Relaxed surfaces of Sr4Ga11Ge12 (Pm-3n)

Miller indices refer to the conventional cell with roughly a = 10.7 Å. A slab's termination, or an adsorbate's site, needn't be the most stable one. Unless it was free, the lattice is the bulk crystal's, which may come from another functional.

A (111) slab (44 Ga, 48 Ge and 16 Sr atoms), relaxed in r2SCAN with the first 45 atoms held:
108
Lattice="15.1657 0 0 7.5829 13.1339 0 0 0 28.3882" pbc="T T F"
Ga 2.775 1.602 12.231
Ga 12.391 1.602 12.231
Ga 7.583 9.93 12.231
Ge 14.295 3.223 12.311
Ge 20.393 10.769 12.311
Ge 10.809 12.276 12.311
Ga 13.27 5.472 12.646
Sr 17.061 5.472 12.646
Sr 11.374 8.756 12.646
Ga 18.957 8.756 12.646
Ga 13.27 12.039 12.646
Sr 17.061 12.039 12.646
Ge 6.713 1.155 12.981
Ge 10.809 5.236 12.981
Ge 5.227 6.743 12.981
Ga 4.808 2.776 13.061
Ga 10.358 2.776 13.061
Ga 7.583 7.582 13.061
Ge 16.036 2.218 13.733
Ge 9.068 11.271 13.733
Ge 20.393 12.779 13.733
Ga 15.166 8.756 13.891
Sr 7.583 4.378 14.194
Ga 0 0 14.497
Ge 14.295 6.538 14.656
Ge 17.522 9.111 14.656
Ge 13.68 10.619 14.656
Ga 7.583 1.174 15.327
Ga 4.808 5.98 15.327
Ga 10.358 5.98 15.327
Ge 9.939 2.013 15.407
Ge 4.357 3.52 15.407
Ge 8.453 7.601 15.407
Sr 3.791 0 15.742
Ga 11.374 0 15.742
Ga 1.896 3.283 15.742
Sr 13.27 3.283 15.742
Sr 5.687 9.85 15.742
Ga 9.479 9.85 15.742
Ge 16.036 5.533 16.077
Ge 11.94 9.614 16.077
Ge 17.522 11.121 16.077
Ga 12.391 7.154 16.157
Ga 17.941 7.154 16.157
Ga 15.166 11.96 16.157
Ga 0 0 7.912
Ge 2.465 0.371 8.203
Ge 13.612 1.949 8.203
Ge 6.672 10.814 8.203
Sr 15.166 8.756 8.347
Ge 17.593 6.527 8.938
Ge 12.022 7.768 8.938
Ge 15.882 11.973 8.938
Ga 15.41 5.497 9.465
Ga 12.221 10.173 9.465
Ga 17.866 10.597 9.465
Ga 9.579 0.746 9.774
Ge 12.044 0.889 9.828
Ge 2.331 2.259 9.828
Ga 15.128 3.073 9.846
Ga 3.439 4.466 9.774
Ga 9.731 7.923 9.774
Ge 8.374 9.986 9.828
Ga 10.263 11.63 9.846
Ga 20.106 11.564 9.846
Sr 5.266 0.723 9.995
Sr 11.906 4.199 9.995
Sr 5.576 8.212 9.995
Ge 13.686 6.929 10.619
Ge 17.488 8.388 10.619
Ge 14.324 10.951 10.619
Ga 7.583 4.378 10.83
Sr 0 0 11.141
Ge 8.45 2.136 11.502
Ge 5.207 4.748 11.502
Ge 9.091 6.25 11.502
Ga 15.166 8.756 11.476
Ge 6.089 2.518 16.863
Ge 9.94 4.015 16.863
Ge 6.719 6.601 16.863
Ga 0 0 17.02
Sr 15.166 8.756 17.235
Ga 7.583 4.378 17.513
Ge 12.834 0.388 17.761
Ge 1.502 1.826 17.761
Ge 8.413 10.92 17.761
Sr 9.61 0.576 18.413
Sr 3.277 4.523 18.413
Sr 9.861 8.034 18.413
Ga 15.179 5.638 18.531
Ga 12.459 10.304 18.531
Ga 17.86 10.326 18.531
Ga 5.462 0.847 18.568
Ga 11.701 4.307 18.568
Ge 12.818 6.503 18.568
Ge 18.29 7.849 18.568
Ga 5.585 7.98 18.568
Ge 14.389 11.916 18.568
Ga 14.899 3.146 18.948
Ga 20.157 11.33 18.948
Ga 10.441 11.792 18.948
Ge 3.187 1.022 19.388
Ge 12.687 2.249 19.388
Ge 6.874 9.863 19.388
Ge 16.682 6.798 20.155
Ge 12.712 8.422 20.155
Ge 16.104 11.048 20.155
Ga 15.166 8.756 20.469

A (111) slab (44 Ga, 48 Ge and 16 Sr atoms), relaxed in r2SCAN with the first 45 atoms held:
108
Lattice="15.1657 0 0 7.5829 13.1339 0 0 0 27.6239" pbc="T T F"
Ge 8.453 2.16 11.56
Ge 5.227 4.733 11.56
Ge 9.068 6.241 11.56
Ga 2.775 1.602 12.231
Ga 12.391 1.602 12.231
Ga 7.583 9.93 12.231
Ge 14.295 3.223 12.311
Ge 20.393 10.769 12.311
Ge 10.809 12.276 12.311
Ga 13.27 5.472 12.646
Sr 17.061 5.472 12.646
Sr 11.374 8.756 12.646
Ga 18.957 8.756 12.646
Ga 13.27 12.039 12.646
Sr 17.061 12.039 12.646
Ge 6.713 1.155 12.981
Ge 10.809 5.236 12.981
Ge 5.227 6.743 12.981
Ga 4.808 2.776 13.061
Ga 10.358 2.776 13.061
Ga 7.583 7.582 13.061
Ge 16.036 2.218 13.733
Ge 9.068 11.271 13.733
Ge 20.393 12.779 13.733
Ga 15.166 8.756 13.891
Sr 7.583 4.378 14.194
Ga 0 0 14.497
Ge 14.295 6.538 14.656
Ge 17.522 9.111 14.656
Ge 13.68 10.619 14.656
Ga 7.583 1.174 15.327
Ga 4.808 5.98 15.327
Ga 10.358 5.98 15.327
Ge 9.939 2.013 15.407
Ge 4.357 3.52 15.407
Ge 8.453 7.601 15.407
Sr 3.791 0 15.742
Ga 11.374 0 15.742
Ga 1.896 3.283 15.742
Sr 13.27 3.283 15.742
Sr 5.687 9.85 15.742
Ga 9.479 9.85 15.742
Ge 16.036 5.533 16.077
Ge 11.94 9.614 16.077
Ge 17.522 11.121 16.077
Ga 0 0 7.9
Ge 2.458 0.363 8.215
Ge 13.622 1.947 8.215
Ge 6.668 10.824 8.215
Ga 7.583 4.378 8.254
Sr 15.166 8.756 8.356
Ge 17.605 6.524 8.95
Ge 12.013 7.759 8.95
Ge 15.879 11.984 8.95
Ga 15.421 5.496 9.465
Ga 12.215 10.165 9.465
Ga 17.861 10.607 9.465
Ga 9.55 0.779 9.794
Ge 12.027 0.903 9.829
Ge 2.352 2.267 9.829
Ga 15.144 3.074 9.847
Ga 3.483 4.474 9.794
Ga 9.716 7.881 9.794
Ge 8.37 9.964 9.829
Ga 10.256 11.616 9.847
Ga 20.097 11.578 9.847
Sr 5.262 0.694 9.987
Sr 11.933 4.21 9.987
Sr 5.553 8.23 9.987
Ge 13.694 6.929 10.622
Ge 17.484 8.395 10.622
Ge 14.319 10.944 10.622
Ga 7.583 4.378 10.756
Sr 0 0 11.138
Ga 15.166 8.756 11.484
Ga 12.387 7.114 16.168
Ga 17.977 7.17 16.168
Ga 15.133 11.983 16.168
Ge 6.089 2.516 16.89
Ge 9.942 4.016 16.89
Ge 6.717 6.602 16.89
Ga 0 0 17.029
Sr 15.166 8.756 17.07
Ga 7.583 4.378 17.537
Ge 12.839 0.433 17.769
Ge 1.538 1.798 17.769
Ge 8.371 10.903 17.769
Sr 9.587 0.546 18.307
Sr 3.262 4.558 18.307
Sr 9.9 8.03 18.307
Ga 5.47 0.793 18.573
Ga 11.744 4.341 18.573
Ga 15.171 5.733 18.562
Ge 12.798 6.566 18.589
Ge 18.246 7.8 18.589
Ga 5.534 8 18.573
Ga 12.545 10.263 18.562
Ga 17.781 10.272 18.562
Ge 14.453 11.902 18.589
Ga 15.064 3.243 18.962
Ga 19.991 11.424 18.962
Ga 10.442 11.6 18.962
Ge 3.185 0.851 19.357
Ge 12.836 2.333 19.357
Ge 6.727 9.95 19.357
Ge 16.22 7.515 20.159
Ge 13.564 8.463 20.159
Ge 15.713 10.289 20.159

A (110) slab (44 Ga, 48 Ge and 16 Sr atoms), relaxed in r2SCAN with the first 44 atoms held:
108
Lattice="10.7238 0 0 0 15.1657 0 0 0 30.5657" pbc="T T F"
Ge 3.332 8.453 12.362
Ge 7.392 8.453 12.362
Ge 2.03 14.295 12.362
Ge 8.693 14.295 12.362
Ge 0 10.809 12.977
Ge 5.362 11.94 12.977
Sr 0 1.896 13.387
Sr 5.362 5.687 13.387
Ga 5.362 9.479 13.387
Ga 0 13.27 13.387
Ge 4.131 2.356 13.847
Ge 6.593 2.356 13.847
Ge 1.231 5.227 13.847
Ge 9.493 5.227 13.847
Ga 3.4 0 14.266
Ga 7.324 0 14.266
Ga 1.962 7.583 14.266
Ga 8.762 7.583 14.266
Ge 0 9.068 14.718
Ge 5.362 13.68 14.718
Ga 2.681 3.791 15.283
Ga 8.043 3.791 15.283
Sr 2.681 11.374 15.283
Sr 8.043 11.374 15.283
Ge 5.362 9.068 15.848
Ge 0 13.68 15.848
Ga 1.962 0 16.299
Ga 8.762 0 16.299
Ga 3.4 7.583 16.299
Ga 7.324 7.583 16.299
Ge 1.231 2.356 16.719
Ge 9.493 2.356 16.719
Ge 4.131 5.227 16.719
Ge 6.593 5.227 16.719
Sr 5.362 1.896 17.179
Sr 0 5.687 17.179
Ga 0 9.479 17.179
Ga 5.362 13.27 17.179
Ge 5.362 10.809 17.589
Ge 0 11.94 17.589
Ge 2.03 8.453 18.204
Ge 8.693 8.453 18.204
Ge 3.332 14.295 18.204
Ge 7.392 14.295 18.204
Ge 5.384 1.718 7.83
Ge 10.702 5.865 7.83
Sr 2.681 3.791 8.496
Ga 9.145 7.616 8.75
Ga 6.941 15.133 8.75
Ga 3.595 0.29 8.778
Ga 1.766 7.293 8.778
Ga 2.681 11.374 8.781
Ge 9.343 10.076 8.926
Ge 6.743 12.673 8.926
Ge 1.066 9.65 9.172
Ge 4.296 13.099 9.172
Ga 10.617 2.011 9.886
Ge 5.421 3.084 9.932
Ge 10.665 4.499 9.932
Ga 5.469 5.572 9.886
Sr 5.577 9.827 10.143
Sr 10.509 12.922 10.143
Ge 8.597 0.799 10.505
Ge 7.488 6.783 10.505
Ge 1.981 0.887 10.59
Ge 3.381 6.696 10.59
Ga 8.767 10.334 11.426
Ga 7.319 12.414 11.426
Ga 3.428 2.795 11.498
Ga 7.347 2.774 11.474
Ga 1.934 4.787 11.498
Ga 8.739 4.808 11.474
Ga 1.979 10.339 11.462
Ga 3.383 12.41 11.462
Sr 10.719 7.587 11.685
Sr 5.366 15.162 11.685
Sr 5.358 7.587 18.881
Sr 0.004 15.162 18.881
Ga 1.985 2.774 19.091
Ga 8.79 2.795 19.068
Ga 3.377 4.808 19.091
Ga 7.296 4.787 19.068
Ga 3.405 10.334 19.14
Ga 7.341 10.339 19.103
Ga 1.957 12.414 19.14
Ga 8.745 12.41 19.103
Ge 7.343 0.887 19.975
Ge 8.743 6.696 19.975
Ge 3.235 0.799 20.061
Ge 2.126 6.783 20.061
Sr 0.215 9.827 20.423
Sr 5.147 12.922 20.423
Ge 0.059 3.084 20.634
Ge 5.303 4.499 20.634
Ga 5.255 2.011 20.68
Ga 0.107 5.572 20.68
Ge 6.428 9.65 21.394
Ge 9.657 13.099 21.394
Ge 3.981 10.076 21.64
Ge 1.381 12.673 21.64
Ga 8.957 0.29 21.788
Ga 7.128 7.293 21.788
Ga 3.783 7.616 21.816
Ga 8.043 11.374 21.785
Ga 1.579 15.133 21.816
Sr 8.043 3.791 22.07
Ge 0.022 1.718 22.736
Ge 5.34 5.865 22.736

A (100) slab (22 Ga, 24 Ge and 8 Sr atoms), relaxed in r2SCAN with the first 21 atoms held:
54
Lattice="10.7238 0 0 0 10.7238 0 0 0 24.893" pbc="T T F"
Ge 0 3.332 10.6
Ge 0 7.392 10.6
Sr 0 0 11.831
Ge 3.332 1.231 11.831
Ge 7.392 1.231 11.831
Ga 5.362 2.681 11.831
Sr 2.681 5.362 11.831
Sr 8.043 5.362 11.831
Ga 5.362 8.043 11.831
Ge 3.332 9.493 11.831
Ge 7.392 9.493 11.831
Ge 0 3.332 13.062
Ge 0 7.392 13.062
Ga 1.962 1.962 13.793
Ga 8.762 1.962 13.793
Ga 1.962 8.762 13.793
Ga 8.762 8.762 13.793
Ge 5.362 4.131 13.861
Ge 5.362 6.593 13.861
Sr 5.362 0 14.512
Ga 0 5.362 14.512
Ge 1.819 5.362 7.189
Ge 8.905 5.362 7.189
Ge 1.2 0 8.606
Ge 9.524 0 8.606
Ga 3.163 3.882 8.554
Ga 7.56 3.882 8.554
Ga 3.163 6.841 8.554
Ga 7.56 6.841 8.554
Ga 0 5.362 9.021
Sr 5.362 0 9.669
Ga 2.016 1.995 9.802
Ga 8.708 1.995 9.802
Ge 5.362 4.101 9.774
Ge 5.362 6.623 9.774
Ga 2.016 8.729 9.802
Ga 8.708 8.729 9.802
Ge 1.244 0 15.223
Ge 9.48 0 15.223
Ga 3.313 3.521 15.22
Ga 7.411 3.521 15.22
Ga 3.313 7.203 15.22
Ga 7.411 7.203 15.22
Ge 1.976 5.362 16.228
Ge 8.748 5.362 16.228
Sr 0 2.846 16.444
Sr 0 7.878 16.444
Sr 5.362 5.362 16.993
Ga 2.921 0 17.067
Ga 7.803 0 17.067
Ge 4.173 2.045 17.066
Ge 6.551 2.045 17.066
Ge 4.173 8.679 17.066
Ge 6.551 8.679 17.066
